Relaxed surfaces of TlF (Pbcm)

Miller indices refer to the conventional cell with roughly a = 6.1 Å, b = 5.4 Å, c = 5.0 Å. A slab's termination, or an adsorbate's site, needn't be the most stable one. Unless it was free, the lattice is the bulk crystal's, which may come from another functional.

A (100) slab (12 F and 12 Tl atoms), relaxed in r2SCAN+rVV10:
24
Lattice="5.022 0 0 0 5.3839 0 0 0 29.6686" pbc="T T F"
Tl 1.256 0.059 7.183
Tl 3.767 2.632 7.183
F 1.256 3.041 7.949
F 3.767 5.034 7.949
F 1.256 0.364 9.585
F 3.767 2.328 9.585
Tl 1.256 2.757 10.354
Tl 3.767 5.319 10.354
Tl 1.256 0.07 13.251
Tl 3.767 2.622 13.251
F 1.256 3.062 14.01
F 3.767 5.014 14.01
F 1.256 0.37 15.659
F 3.767 2.322 15.659
Tl 1.256 2.762 16.418
Tl 3.767 5.314 16.418
Tl 1.256 0.065 19.315
Tl 3.767 2.627 19.315
F 1.256 3.056 20.084
F 3.767 5.019 20.084
F 1.256 0.349 21.72
F 3.767 2.342 21.72
Tl 1.256 2.751 22.485
Tl 3.767 5.324 22.485

A (201) slab (20 F and 20 Tl atoms), relaxed in r2SCAN+rVV10:
40
Lattice="5.3839 0 0 0 11.7261 0 0 0 28.7742" pbc="T T F"
Tl 2.665 10.538 7.304
F 5.089 10.75 7.919
Tl 0.058 8.281 8.487
F 2.969 8.708 9.061
F 2.383 11.645 9.385
Tl 2.625 6.1 9.756
Tl 5.351 0.286 9.907
F 4.989 6.529 10.456
F 0.315 9.564 10.569
Tl 0.06 3.98 11.076
Tl 2.761 9.876 11.22
F 3.03 4.349 11.711
F 2.285 7.325 11.805
Tl 2.62 1.816 12.364
Tl 5.311 7.745 12.515
F 5.021 2.219 13.026
F 0.348 5.2 13.148
Tl 0.069 11.407 13.682
Tl 2.754 5.592 13.779
F 3.066 0.048 14.336
F 2.317 3.075 14.438
Tl 2.63 9.257 14.996
Tl 5.315 3.442 15.092
F 5.036 9.649 15.626
F 0.363 0.904 15.748
Tl 0.073 7.104 16.259
Tl 2.764 1.307 16.41
F 3.099 7.524 16.97
F 2.353 10.5 17.064
Tl 2.623 4.973 17.554
Tl 5.324 10.869 17.698
F 5.068 5.285 18.205
F 0.395 8.32 18.318
Tl 0.033 2.837 18.867
Tl 2.759 8.749 19.018
F 3.001 3.204 19.39
F 2.415 6.141 19.713
Tl 5.326 6.568 20.287
F 0.295 4.099 20.856
Tl 2.719 4.311 21.47

A (210) slab (16 F and 16 Tl atoms), relaxed in r2SCAN+rVV10 with the first 14 atoms held:
32
Lattice="5.022 0 0 0 12.3517 0 0 0 26.3918" pbc="T T F"
Tl 3.767 4.543 11.087
Tl 1.256 10.774 11.279
F 1.256 4.557 11.964
F 1.256 1.401 12.084
Tl 3.767 0.645 12.528
Tl 1.256 7.013 12.475
F 3.767 6.257 12.92
F 3.767 3.102 13.039
Tl 3.767 9.236 13.725
Tl 1.256 3.115 13.916
F 1.256 9.25 14.602
F 1.256 6.095 14.722
Tl 1.256 11.707 15.113
Tl 3.767 5.338 15.166
Tl 1.256 10.027 7.264
F 3.767 9.501 7.769
Tl 3.767 12.22 8.42
F 1.256 12.098 9.207
F 1.256 9.068 9.452
Tl 1.256 2.283 9.835
Tl 3.767 8.354 9.837
F 3.767 1.574 10.313
F 3.767 10.798 10.421
F 3.767 11.027 15.579
F 3.767 7.813 15.674
Tl 3.767 1.518 16.293
Tl 1.256 7.811 16.559
F 1.256 1.46 17.055
F 1.256 10.774 17.369
Tl 3.767 10.05 17.82
F 3.767 0.151 18.251
Tl 1.256 0.256 19.09

A (101) slab (12 F and 12 Tl atoms), relaxed in r2SCAN+rVV10:
24
Lattice="5.3839 0 0 0 7.8638 0 0 0 26.0832" pbc="T T F"
Tl 2.677 5.269 7.259
F 5.093 5.684 7.769
F 2.386 7.001 8.855
Tl 0.08 3.542 9.118
Tl 5.362 7.524 9.235
F 2.993 4.116 9.526
F 0.327 5.427 10.681
Tl 2.627 1.911 11.038
Tl 2.777 5.94 11.176
F 5.014 2.518 11.552
F 2.307 3.755 12.6
Tl 0.065 0.324 12.973
Tl 5.319 4.333 13.11
F 3.077 0.902 13.483
F 0.37 2.139 14.532
Tl 2.607 6.58 14.907
Tl 2.757 2.745 15.045
F 5.057 7.093 15.402
F 2.391 0.54 16.557
Tl 0.022 4.997 16.848
Tl 5.304 1.114 16.965
F 2.998 5.52 17.229
F 0.291 6.836 18.314
Tl 2.707 7.251 18.825

A (210) slab (16 F and 16 Tl atoms), relaxed in r2SCAN+rVV10 with the first 14 atoms held:
32
Lattice="5.022 0 0 0 12.3517 0 0 0 25.1425" pbc="T T F"
F 1.256 4.557 10.715
F 1.256 1.401 10.835
Tl 1.256 7.013 11.226
Tl 3.767 0.645 11.279
F 3.767 6.257 11.67
F 3.767 3.102 11.79
Tl 3.767 9.236 12.475
Tl 1.256 3.115 12.667
F 1.256 9.25 13.353
F 1.256 6.095 13.472
Tl 3.767 5.338 13.916
Tl 1.256 11.707 13.864
F 3.767 10.95 14.308
F 3.767 7.795 14.428
Tl 3.767 12.025 7.242
F 1.256 12.179 8.118
F 1.256 8.875 8.511
Tl 1.256 2.246 8.563
Tl 3.767 8.183 8.609
F 3.767 1.455 8.975
F 3.767 10.533 9.166
Tl 3.767 4.515 9.839
Tl 1.256 10.711 10.057
Tl 3.767 1.64 15.085
Tl 1.256 7.837 15.304
F 1.256 1.818 15.976
F 1.256 10.897 16.168
Tl 1.256 4.169 16.534
F 3.767 3.476 16.632
Tl 3.767 10.106 16.579
F 3.767 0.173 17.025
Tl 1.256 0.327 17.9

A (100) slab (16 F and 16 Tl atoms), relaxed in r2SCAN+rVV10 with the first 12 atoms held:
32
Lattice="5.022 0 0 0 5.3839 0 0 0 35.72" pbc="T T F"
F 1.256 3.063 14.009
F 3.767 5.013 14.009
F 1.256 0.371 15.659
F 3.767 2.321 15.659
Tl 1.256 2.763 16.417
Tl 3.767 5.313 16.417
Tl 1.256 0.071 19.303
Tl 3.767 2.621 19.303
F 1.256 3.063 20.061
F 3.767 5.013 20.061
F 1.256 0.371 21.711
F 3.767 2.321 21.711
Tl 1.256 0.059 7.183
Tl 3.767 2.632 7.183
F 1.256 3.041 7.949
F 3.767 5.034 7.949
F 1.256 0.364 9.585
F 3.767 2.328 9.585
Tl 1.256 2.757 10.354
Tl 3.767 5.319 10.354
Tl 1.256 0.07 13.251
Tl 3.767 2.622 13.251
Tl 1.256 2.762 22.469
Tl 3.767 5.314 22.469
Tl 1.256 0.065 25.366
Tl 3.767 2.627 25.366
F 1.256 3.056 26.135
F 3.767 5.019 26.135
F 1.256 0.349 27.771
F 3.767 2.342 27.771
Tl 1.256 2.751 28.537
Tl 3.767 5.324 28.537
